Relaxed crystal structures

ScHf4N4 (I4/m), relaxed in PBEsol:
{"group": "I4/m", "cell": {"a": 7.136, "c": 4.478}, "sites": [["Sc", "2a", 0, 0, 0], ["Hf", "8h", 0.1894, 0.3898, 0], ["N", "8h", 0.0996, 0.6984, 0]]}
